Relaxed structures from a DFT study of an O vacancy near the interface of amorphous HfO2 on amorphous InGaZn4O7

They can include metastable forms and reference structures, such as a clean host or a free molecule. Learned potentials proposed many of the starting structures, and made any amorphous part.

A periodic cell (Ga11Hf40In11O156Zn44, charge +2), relaxed in r2SCAN:
262
Lattice="11 0 0 0 11 0 0 0 26.5684" pbc="T T T"
O 4.39 8.586 0.115
O 10.951 7.103 0.528
O 2.96 6.442 0.627
In 1.511 2.479 0.861
O 6.766 8.954 0.92
O 9.723 9.482 0.853
Zn 0.168 10.767 1.046
Zn 7.344 7.096 1.113
O 6.177 5.537 1.315
Zn 2.866 8.344 1.431
Zn 5.894 1.78 1.466
O 1.282 4.449 1.466
O 1.869 9.944 1.474
O 5.171 10.961 1.534
In 7.994 10.492 1.581
O 10.875 1.552 2.015
Zn 4.419 5.987 1.964
Zn 3.326 0.023 2.183
Zn 10.176 7.905 2.171
O 7.807 1.426 2.289
O 2.637 1.83 2.499
Zn 5.544 9.12 2.523
O 5.394 3.234 2.605
O 8.904 4.106 2.662
Zn 6.93 4.348 2.693
Ga 9.309 2.342 2.758
O 8.43 7.236 2.777
O 4.234 7.782 2.856
Zn 1.457 5.144 3.224
O 3.438 5.404 3.608
O 0.112 6.493 3.646
O 7.051 9.94 3.585
Zn 0.982 1.812 3.732
In 3.731 3.198 3.765
O 10.255 9.153 3.911
O 3.989 10.541 4.033
In 9.055 5.681 4.112
Zn 5.784 0.21 4.398
Zn 8.209 8.648 4.427
O 9.955 1.854 4.504
O 1.71 3.504 4.452
O 7.103 4.847 4.624
Ga 3.622 7.037 4.58
O 2.189 8.329 4.584
Zn 10.126 10.917 4.717
Ga 0.4 7.935 4.773
O 1.264 0.274 5.12
O 5.021 2.032 5.054
Ga 2.729 10.005 5.193
Zn 6.366 3.333 5.467
O 8.277 7.172 5.668
O 5.047 7.356 5.7
Zn 1.045 4.652 5.938
O 10.052 4.927 5.858
Zn 9.555 3.035 6.097
Zn 6.528 6.115 6.071
O 8.907 10.389 6.13
O 2.358 6.062 6.294
O 5.998 10.816 6.399
O 0.089 7.924 6.587
Ga 1.175 1.312 6.677
O 7.763 2.388 6.75
Zn 5.36 8.956 6.728
Zn 4.669 1.278 6.793
O 5.36 4.479 6.884
O 3.271 9.456 6.915
Ga 7.678 0.471 6.952
O 0.441 2.953 6.957
In 9.479 6.536 7.308
O 2.849 1.104 7.437
Zn 10.181 9.537 7.379
Zn 3.708 5.265 7.455
Zn 1.986 7.637 7.567
O 0.136 0.237 7.771
O 7.656 5.474 7.962
O 6.351 8.316 8.337
In 6.603 3.603 8.403
O 5.232 1.989 8.539
Ga 2.65 10.43 8.497
Zn 0.638 3.853 8.744
O 10.715 5.563 8.724
O 7.685 0.225 8.77
O 3.535 6.869 8.84
O 9.414 8.377 8.793
O 2.606 4.117 8.895
O 1.491 9.029 8.931
Zn 3.317 2.33 9.218
Zn 4.631 8.36 9.424
Ga 0.232 0.905 9.492
In 6.715 6.444 9.537
Zn 5.778 0.505 9.64
O 4.204 10.245 9.617
In 7.713 9.313 9.818
O 2.034 0.753 9.872
O 10.657 2.574 9.867
O 5.383 4.857 10.049
Zn 8.326 1.308 10.449
O 7.378 3.038 10.411
In 3.329 5.481 10.427
Ga 10.262 5.919 10.438
In 10.925 8.944 10.355
O 10.061 10.911 10.47
O 8.409 6.137 10.837
O 6.094 7.985 10.842
O 4.031 2.091 11.086
O 0.494 7.091 11.156
O 6.947 10.981 11.155
Zn 5.568 3.307 11.361
Zn 8.393 4.271 11.531
O 8.935 8.844 11.549
In 3.318 10.998 11.546
O 10.383 4.546 11.698
Zn 10.728 2.627 11.832
O 1.551 9.821 11.966
O 2.283 4.613 12.053
O 3.715 6.9 12.067
Zn 2.109 7.995 12.134
Zn 9.292 10.596 12.318
Zn 2.694 2.68 12.416
O 9.099 1.567 12.523
Zn 8.25 7.325 12.516
Ga 5.172 7.964 12.492
O 4.685 9.73 12.576
Zn 0.639 5.548 12.916
Zn 6.316 10.815 12.989
O 0.979 1.802 13.053
O 5.053 3.988 13.156
O 8.07 4.203 13.442
O 3.704 0.914 13.53
O 6.462 7.008 13.456
Zn 3.414 5.142 13.63
Zn 0.981 10.86 13.667
O 6.49 1.663 13.8
O 1.421 7.238 13.77
Ga 8.165 2.388 13.902
Zn 6.366 5.075 13.949
O 9.504 6.639 13.866
O 10.138 9.949 13.975
Zn 10.73 8.063 14.317
O 7.067 9.513 14.275
O 2.883 3.204 14.39
O 0.114 4.462 14.516
Hf 4.745 2.319 14.697
Zn 3.997 10.297 14.659
O 4.417 8.319 14.819
Hf 1.035 2.764 15.011
O 2.031 9.9 15.031
Hf 9.288 5.121 15.16
O 9.11 2.894 15.448
O 3.071 5.829 15.436
Hf 8.681 10.013 15.422
Hf 2.511 7.775 15.476
Hf 6.426 7.797 15.493
O 7.241 5.629 15.632
O 0.48 1.04 15.812
O 4.831 0.793 16.067
O 5.02 3.844 16.069
O 8.383 8.141 16.104
O 0.556 7.901 16.172
O 7.766 0.591 16.252
O 1.855 3.343 16.787
O 10.092 9.879 16.811
O 5.963 9.224 16.947
Hf 1.14 10.353 16.943
O 9.663 5.837 16.991
O 5.351 6.726 16.973
Hf 3.339 4.694 17.116
O 2.84 8.859 17.238
Hf 8.924 2.005 17.333
Hf 6.5 4.97 17.481
Hf 10.097 7.831 17.547
Hf 5.979 0.183 17.569
O 7.55 3.314 17.853
O 2.072 0.703 18.026
O 10.332 3.441 18.029
Hf 4.474 8.116 18.158
O 2.929 6.304 18.294
O 10.37 0.935 18.369
Hf 1.022 2.3 18.484
O 4.875 4.421 18.529
O 0.375 9.255 18.74
O 7.731 0.668 18.756
O 7.679 6.008 18.784
O 8.713 8.694 18.887
O 4.835 10.053 18.886
Hf 9.529 5.037 19.123
O 0.094 6.586 19.06
O 5.306 1.623 19.222
O 2.357 3.846 19.176
Hf 9.435 10.562 19.578
O 5.584 7.508 19.793
Hf 1.788 5.69 20.026
Hf 4.239 3.327 20.106
O 8.664 3.552 20.297
Hf 7.659 7.672 20.276
Hf 4.441 0.057 20.534
O 0.717 2.041 20.502
Hf 7.234 2 20.464
Hf 1.194 8.943 20.506
O 2.71 7.574 20.615
O 2.475 10.454 20.561
O 10.925 4.647 20.695
O 9.02 1.09 20.877
O 8.965 6.367 20.935
O 5.953 3.527 21.091
O 10.913 10.437 21.063
O 3.435 1.752 21.166
O 3.534 5.016 21.184
O 8.382 9.517 21.252
O 6.244 0.496 21.421
Hf 10.087 2.733 21.532
Hf 4.678 7.387 21.657
O 4.73 9.482 21.829
Hf 1.655 0.835 21.881
O 10.966 8.001 22.012
O 6.704 7.986 22.144
O 1.369 5.917 22.286
Hf 10.194 5.891 22.46
O 7.765 2.524 22.625
O 5.725 5.9 22.606
Hf 6.603 9.999 22.745
Hf 9.891 9.899 22.836
O 10.87 1.171 22.948
O 1.696 3.169 22.908
O 1.66 9.705 22.936
Hf 6.513 4.104 23.015
Hf 2.888 4.638 23.12
O 10.262 3.935 23.166
O 3.558 7.307 23.341
O 8.249 5.484 23.452
Hf 1.519 7.69 23.453
O 8.282 10.906 23.536
O 4.588 3.488 23.621
O 2.452 0.962 23.778
O 8.812 8.303 23.77
Hf 7.106 7.086 24.102
O 5.715 0.591 24.221
O 10.921 6.727 24.438
Hf 0.497 2.467 24.524
O 6.037 8.888 24.496
Hf 7.726 1.494 24.664
O 10.803 9.668 24.7
O 2.416 5.682 24.811
Hf 4.078 1.882 24.875
Zn 9.117 4.152 24.893
O 7.176 3.563 24.976
Hf 1.863 10.419 24.982
O 9.523 2.089 25.095
O 5.596 6.085 25.223
O 2.144 8.406 25.265
Hf 3.903 7.139 25.449
O 2.378 2.922 25.571
Hf 9.847 8.107 25.632
O 10.952 4.124 25.706
O 3.661 0.029 25.798
O 8.182 7.015 25.902
O 0.823 0.869 26.024
Hf 5.546 10.168 26.088
O 7.29 0.354 26.299
Zn 5.914 4.393 26.287
O 5.121 2.594 26.4
Hf 1.089 5.623 26.411

A periodic cell (Ga11Hf40In11O156Zn44), relaxed in r2SCAN:
262
Lattice="11 0 0 0 11 0 0 0 26.5684" pbc="T T T"
O 4.38 8.557 0.097
O 10.939 7.078 0.511
O 2.954 6.404 0.616
O 9.714 9.457 0.831
In 1.511 2.451 0.867
O 6.746 8.931 0.928
Zn 7.341 7.079 1.121
Zn 0.149 10.749 1.052
O 6.173 5.523 1.303
O 1.254 4.424 1.449
O 1.881 9.928 1.365
Zn 5.885 1.755 1.481
Zn 2.875 8.318 1.452
O 5.165 10.939 1.52
In 7.988 10.458 1.598
O 10.865 1.53 1.997
Zn 4.419 5.955 1.977
Zn 10.169 7.877 2.17
Zn 3.316 10.995 2.171
O 7.799 1.408 2.268
O 2.632 1.798 2.495
O 5.362 3.235 2.563
O 8.894 4.09 2.637
Zn 5.536 9.088 2.565
Zn 6.916 4.323 2.694
Ga 9.298 2.326 2.755
O 8.422 7.222 2.764
O 4.217 7.749 2.848
Zn 1.439 5.12 3.213
O 3.424 5.369 3.586
O 0.103 6.486 3.612
O 7.046 9.925 3.583
Zn 0.97 1.79 3.734
In 3.728 3.176 3.777
O 10.257 9.14 3.882
O 3.99 10.508 4.008
In 9.043 5.668 4.104
Zn 5.781 0.205 4.4
O 1.691 3.488 4.425
O 9.95 1.837 4.49
O 2.18 8.317 4.539
Zn 8.218 8.667 4.477
O 7.095 4.829 4.606
Ga 3.581 6.976 4.619
Zn 10.138 10.899 4.719
Ga 0.396 7.921 4.756
O 5.029 2.015 5.04
O 1.258 0.249 5.107
Ga 2.73 9.979 5.182
Zn 6.386 3.312 5.486
O 8.285 7.151 5.656
O 5.061 7.339 5.655
O 10.066 4.915 5.839
Zn 1.058 4.638 5.923
Zn 9.566 3.023 6.1
Zn 6.53 6.095 6.072
O 8.896 10.32 6.098
O 2.402 6.058 6.226
O 5.996 10.796 6.39
O 0.107 7.902 6.574
Ga 1.174 1.294 6.67
O 7.778 2.352 6.729
Zn 5.364 8.928 6.701
Zn 4.676 1.274 6.793
Ga 7.69 0.436 6.929
O 0.454 2.947 6.946
O 5.368 4.46 6.881
O 3.265 9.412 6.9
In 9.491 6.514 7.303
O 2.85 1.062 7.413
Zn 10.2 9.517 7.376
Zn 3.708 5.236 7.457
Zn 1.997 7.63 7.551
O 0.089 0.253 7.756
O 7.683 5.442 7.937
O 6.358 8.285 8.304
In 6.624 3.569 8.4
Ga 2.665 10.409 8.488
O 5.218 1.969 8.551
Zn 0.649 3.837 8.736
O 10.741 5.556 8.733
O 7.698 0.202 8.754
O 3.503 6.853 8.823
O 9.426 8.362 8.792
O 2.616 4.104 8.875
O 1.476 9.03 8.918
Zn 3.314 2.317 9.222
Zn 4.639 8.33 9.367
Ga 0.239 0.897 9.486
In 6.722 6.409 9.506
Zn 5.803 0.465 9.604
O 4.218 10.218 9.608
In 7.718 9.286 9.802
O 2.046 0.738 9.855
O 10.695 2.571 9.897
O 5.373 4.851 10.066
In 10.917 8.925 10.347
Zn 8.329 1.299 10.43
O 7.37 3.02 10.432
In 3.32 5.462 10.424
Ga 10.274 5.889 10.446
O 10.079 10.91 10.488
O 8.415 6.129 10.836
O 6.102 7.976 10.808
O 3.981 2.115 11.122
O 0.496 7.075 11.19
O 6.959 10.969 11.157
Zn 5.549 3.3 11.361
In 3.366 0.006 11.527
Zn 8.383 4.26 11.529
O 8.944 8.842 11.566
O 10.37 4.536 11.741
Zn 10.723 2.61 11.855
O 1.595 9.83 11.965
O 2.255 4.626 12.078
O 3.725 6.878 12.112
Zn 2.13 7.991 12.106
Zn 9.265 10.601 12.316
Ga 5.185 7.972 12.426
O 9.093 1.568 12.528
Zn 2.647 2.691 12.458
Zn 8.25 7.309 12.494
O 4.695 9.727 12.602
Zn 0.643 5.595 12.91
Zn 6.317 10.839 12.988
O 0.919 1.804 13.194
O 5.042 4.003 13.178
O 8.06 4.229 13.46
O 6.446 7.055 13.465
O 3.722 0.927 13.555
Zn 3.407 5.17 13.634
Zn 1.014 10.829 13.588
O 6.491 1.689 13.816
O 1.425 7.333 13.788
Ga 8.172 2.405 13.896
Zn 6.359 5.113 13.933
O 9.509 6.66 13.862
O 10.15 10.005 14.01
Zn 10.71 8.1 14.307
O 7.061 9.555 14.313
O 2.854 3.218 14.413
O 0.187 4.589 14.589
Hf 4.737 2.358 14.694
Zn 3.992 10.351 14.703
O 4.392 8.408 14.929
Hf 0.972 2.836 15.072
Hf 9.29 5.137 15.148
O 1.983 10.056 15.117
O 9.241 2.919 15.366
Hf 8.684 10.048 15.434
O 3.07 5.892 15.457
Hf 2.501 7.825 15.488
Hf 6.441 7.834 15.49
O 7.253 5.692 15.613
O 4.863 0.859 16.104
O 5.053 3.897 16.063
O 8.408 8.167 16.103
O 7.798 0.653 16.242
O 0.291 1.309 16.214
O 0.531 8.013 16.184
O 1.942 3.381 16.794
O 10.035 9.973 16.902
O 9.661 5.865 16.983
O 5.375 6.748 16.975
O 6.02 9.262 16.968
Hf 1.111 10.367 17.015
Hf 3.391 4.744 17.123
Hf 9.104 1.981 17.274
O 2.82 8.866 17.281
Hf 6.545 4.969 17.447
Hf 6.026 0.234 17.578
Hf 10.085 7.842 17.56
O 7.745 3.409 17.686
O 10.423 3.475 18.01
O 2.145 0.667 18.057
Hf 4.509 8.16 18.134
O 2.951 6.314 18.333
Hf 1.087 2.287 18.429
O 10.402 0.974 18.544
O 4.932 4.416 18.531
O 7.776 0.711 18.761
O 7.681 6.016 18.788
O 0.382 9.24 18.754
O 8.709 8.683 18.905
O 4.86 10.085 18.875
O 0.091 6.577 19.047
Hf 9.529 5.011 19.087
O 5.349 1.638 19.235
O 2.393 3.839 19.182
Hf 9.418 10.565 19.602
O 5.572 7.525 19.788
Hf 1.789 5.678 20.022
Hf 4.267 3.33 20.102
O 8.688 3.504 20.262
Hf 7.656 7.647 20.278
Hf 4.455 0.045 20.54
O 0.79 2.046 20.496
Hf 7.25 1.986 20.519
Hf 1.196 8.934 20.525
O 2.492 10.437 20.572
O 10.932 4.636 20.666
O 2.688 7.555 20.665
O 8.96 6.339 20.935
O 9.02 1.065 20.953
O 5.972 3.54 21.098
O 10.922 10.43 21.073
O 3.472 1.744 21.176
O 3.543 5.013 21.187
O 8.384 9.499 21.266
O 6.255 0.456 21.421
Hf 10.152 2.711 21.485
Hf 4.669 7.37 21.654
O 4.728 9.466 21.833
Hf 1.678 0.826 21.882
O 10.961 7.986 22.006
O 6.702 7.966 22.141
O 1.359 5.882 22.282
Hf 10.189 5.866 22.454
O 5.723 5.888 22.592
O 7.694 2.492 22.651
Hf 9.889 9.896 22.838
Hf 6.609 9.972 22.757
O 10.887 1.16 22.935
O 1.699 3.142 22.908
O 1.671 9.674 22.941
Hf 6.498 4.097 23.042
O 10.249 3.905 23.123
Hf 2.885 4.618 23.114
O 3.56 7.274 23.343
Hf 1.52 7.664 23.442
O 8.247 5.465 23.456
O 8.281 10.892 23.546
O 4.581 3.471 23.626
O 2.449 0.931 23.788
O 8.801 8.296 23.767
Hf 7.103 7.07 24.104
O 5.713 0.564 24.215
O 10.908 6.71 24.417
Hf 0.499 2.431 24.525
O 6.039 8.863 24.497
Hf 7.71 1.476 24.674
O 10.802 9.651 24.694
O 2.406 5.649 24.801
Hf 4.077 1.853 24.874
Zn 9.121 4.127 24.877
O 7.185 3.553 24.996
Hf 1.866 10.384 25.005
O 9.52 2.067 25.077
O 5.591 6.047 25.203
O 2.131 8.363 25.259
Hf 3.896 7.101 25.453
O 2.382 2.892 25.575
Hf 9.84 8.093 25.628
O 10.953 4.108 25.668
O 3.666 0.005 25.793
O 8.171 7.006 25.898
O 0.812 0.849 26.008
Hf 5.546 10.14 26.104
O 7.299 0.311 26.293
Zn 5.919 4.363 26.308
O 5.141 2.553 26.382
Hf 1.083 5.601 26.406

A periodic cell (Ga11Hf40In11O156Zn44, charge +2), relaxed in r2SCAN:
262
Lattice="11 0 0 0 11 0 0 0 26.5684" pbc="T T T"
O 4.387 8.566 0.123
O 10.953 7.088 0.525
O 2.955 6.425 0.629
O 9.726 9.465 0.845
In 1.517 2.453 0.858
O 6.766 8.936 0.923
Zn 0.177 10.745 1.037
Zn 7.345 7.079 1.112
O 6.177 5.522 1.32
Zn 2.86 8.326 1.435
Zn 5.898 1.759 1.465
O 1.276 4.425 1.46
O 1.859 9.918 1.521
O 5.168 10.942 1.54
In 7.997 10.474 1.579
O 10.878 1.532 2.01
Zn 4.418 5.975 1.964
Zn 3.326 0.002 2.193
Zn 10.18 7.891 2.165
O 7.811 1.406 2.293
O 2.639 1.812 2.501
Zn 5.545 9.101 2.525
O 5.401 3.211 2.61
O 8.907 4.088 2.661
Zn 6.933 4.33 2.693
Ga 9.313 2.324 2.754
O 8.435 7.22 2.775
O 4.233 7.765 2.862
Zn 1.457 5.123 3.216
O 3.437 5.386 3.605
O 0.115 6.475 3.646
O 7.051 9.923 3.588
Zn 0.984 1.793 3.73
In 3.733 3.181 3.764
O 10.253 9.135 3.912
O 3.991 10.528 4.045
In 9.059 5.664 4.109
Zn 5.788 0.198 4.398
Zn 8.21 8.627 4.42
O 9.959 1.839 4.502
O 1.711 3.485 4.451
O 7.108 4.832 4.623
Ga 3.619 7.018 4.582
O 2.188 8.312 4.588
Zn 10.127 10.901 4.712
Ga 0.399 7.919 4.772
O 1.26 0.258 5.123
O 5.022 2.018 5.057
Ga 2.726 9.989 5.195
Zn 6.367 3.32 5.465
O 8.281 7.156 5.667
O 5.046 7.34 5.7
Zn 1.049 4.635 5.934
O 10.056 4.912 5.858
Zn 9.557 3.021 6.094
Zn 6.531 6.102 6.066
O 8.912 10.38 6.131
O 2.361 6.047 6.29
O 6 10.806 6.404
O 0.09 7.91 6.588
Ga 1.171 1.298 6.679
Zn 5.363 8.945 6.716
Zn 4.666 1.266 6.794
O 7.764 2.376 6.75
O 5.361 4.467 6.884
O 3.265 9.438 6.918
Ga 7.683 0.46 6.951
O 0.439 2.939 6.963
In 9.483 6.519 7.305
O 2.847 1.09 7.436
Zn 10.182 9.526 7.377
Zn 3.71 5.256 7.457
Zn 1.991 7.626 7.563
O 0.138 0.224 7.781
O 7.662 5.456 7.957
O 6.356 8.305 8.323
In 6.6 3.59 8.402
O 5.224 1.978 8.544
Ga 2.647 10.417 8.497
Zn 0.644 3.843 8.746
O 10.712 5.549 8.733
O 7.693 0.217 8.771
O 3.535 6.855 8.836
O 9.411 8.367 8.794
O 2.609 4.112 8.897
O 1.493 9.011 8.939
Zn 3.311 2.322 9.22
Zn 4.633 8.348 9.402
Ga 0.237 0.895 9.501
In 6.716 6.433 9.52
Zn 5.789 0.484 9.617
O 4.212 10.234 9.605
In 7.714 9.304 9.819
O 2.041 0.739 9.872
O 10.692 2.569 9.897
O 5.381 4.855 10.048
In 10.915 8.927 10.348
O 7.366 3.033 10.41
In 3.328 5.471 10.434
Ga 10.259 5.899 10.447
Zn 8.312 1.302 10.465
O 10.071 10.899 10.482
O 8.405 6.133 10.832
O 6.11 7.981 10.821
O 3.995 2.113 11.102
O 0.488 7.079 11.167
O 6.937 10.971 11.153
Zn 5.552 3.307 11.365
In 3.35 0.005 11.535
Zn 8.375 4.268 11.53
O 8.939 8.841 11.557
O 10.368 4.538 11.724
Zn 10.723 2.621 11.86
O 3.714 6.916 12.039
O 1.57 9.831 11.952
O 2.266 4.624 12.069
Zn 2.119 8.002 12.113
Zn 9.285 10.592 12.325
O 9.078 1.567 12.497
Zn 2.662 2.678 12.455
Zn 8.237 7.319 12.51
Ga 5.174 7.975 12.453
O 4.692 9.732 12.562
Zn 0.632 5.595 12.913
Zn 6.303 10.83 12.994
O 0.923 1.8 13.162
O 5.027 4.005 13.154
O 8.041 4.215 13.438
O 3.709 0.918 13.526
O 6.439 7.032 13.452
Zn 1.009 10.832 13.6
Zn 3.377 5.126 13.666
O 6.479 1.687 13.784
O 9.514 6.646 13.841
O 1.421 7.313 13.774
Ga 8.163 2.396 13.89
Zn 6.341 5.092 13.953
O 10.151 9.993 14
Zn 10.707 8.081 14.325
O 7.079 9.537 14.272
O 2.85 3.197 14.402
O 0.177 4.567 14.564
Hf 4.735 2.348 14.694
Zn 3.984 10.357 14.726
O 4.393 8.395 14.857
Hf 0.966 2.821 15.072
Hf 9.287 5.128 15.146
O 1.985 10.041 15.1
O 9.229 2.912 15.349
Hf 8.683 10.036 15.432
O 3.066 5.881 15.45
Hf 2.508 7.821 15.48
Hf 6.437 7.825 15.485
O 7.253 5.68 15.603
O 5.046 3.889 16.034
O 4.85 0.83 16.073
O 8.402 8.153 16.089
O 7.79 0.646 16.217
O 0.276 1.271 16.156
O 0.538 8 16.173
O 1.932 3.373 16.784
O 6.008 9.258 16.939
O 10.034 9.95 16.893
O 9.669 5.856 16.968
O 5.369 6.742 16.96
Hf 1.106 10.367 17.009
Hf 3.384 4.738 17.13
Hf 9.096 1.968 17.265
O 2.841 8.864 17.252
Hf 6.55 4.965 17.448
Hf 6.019 0.223 17.571
Hf 10.094 7.831 17.561
O 7.735 3.395 17.668
O 2.139 0.68 18.032
O 10.417 3.461 17.992
Hf 4.503 8.137 18.143
O 2.961 6.32 18.326
Hf 1.081 2.291 18.442
O 10.41 0.957 18.518
O 4.932 4.399 18.512
O 7.778 0.699 18.738
O 0.399 9.231 18.745
O 7.69 6.007 18.776
O 8.718 8.672 18.9
O 4.872 10.068 18.872
O 0.093 6.564 19.04
Hf 9.532 5.002 19.085
O 5.352 1.627 19.222
O 2.392 3.849 19.171
Hf 9.422 10.556 19.593
O 5.58 7.506 19.789
Hf 1.788 5.679 20.03
Hf 4.268 3.331 20.101
O 8.687 3.494 20.245
Hf 7.66 7.645 20.28
Hf 4.456 0.042 20.53
Hf 7.25 1.975 20.501
O 0.771 2.054 20.496
Hf 1.203 8.938 20.527
O 2.49 10.447 20.558
O 10.925 4.636 20.676
O 2.693 7.554 20.656
O 9.017 1.053 20.938
O 8.956 6.329 20.935
O 5.977 3.529 21.092
O 10.918 10.426 21.066
O 3.467 1.749 21.151
O 3.549 5.011 21.186
O 8.381 9.492 21.261
O 6.249 0.464 21.428
Hf 10.127 2.708 21.499
Hf 4.674 7.364 21.655
O 4.73 9.462 21.823
Hf 1.678 0.838 21.868
O 10.962 7.978 22.009
O 6.702 7.962 22.147
O 1.365 5.884 22.286
Hf 10.193 5.864 22.451
O 7.734 2.499 22.64
O 5.724 5.883 22.613
Hf 9.884 9.89 22.829
Hf 6.6 9.969 22.754
O 10.894 1.159 22.94
O 1.71 3.149 22.911
O 1.672 9.672 22.918
Hf 6.508 4.09 23.031
O 10.26 3.903 23.14
Hf 2.897 4.624 23.12
O 3.561 7.276 23.344
Hf 1.521 7.663 23.444
O 8.252 5.462 23.46
O 8.276 10.884 23.547
O 4.589 3.468 23.627
O 2.486 0.932 23.758
O 8.804 8.29 23.773
Hf 7.106 7.066 24.106
O 5.71 0.566 24.23
O 10.922 6.709 24.435
Hf 0.494 2.452 24.52
O 6.025 8.862 24.503
Hf 7.722 1.477 24.666
O 10.809 9.649 24.686
O 2.418 5.66 24.814
Hf 4.08 1.859 24.878
Zn 9.116 4.134 24.884
O 7.177 3.545 24.99
Hf 1.866 10.399 24.953
O 9.524 2.069 25.088
O 5.595 6.063 25.228
O 2.149 8.391 25.256
Hf 3.904 7.122 25.452
O 2.375 2.896 25.567
Hf 9.849 8.091 25.624
O 10.947 4.112 25.69
O 3.652 0.008 25.806
O 8.184 6.999 25.904
O 0.828 0.843 26.011
Hf 5.54 10.15 26.095
O 7.282 0.34 26.307
Zn 5.913 4.373 26.296
O 5.117 2.576 26.407
Hf 1.087 5.604 26.408
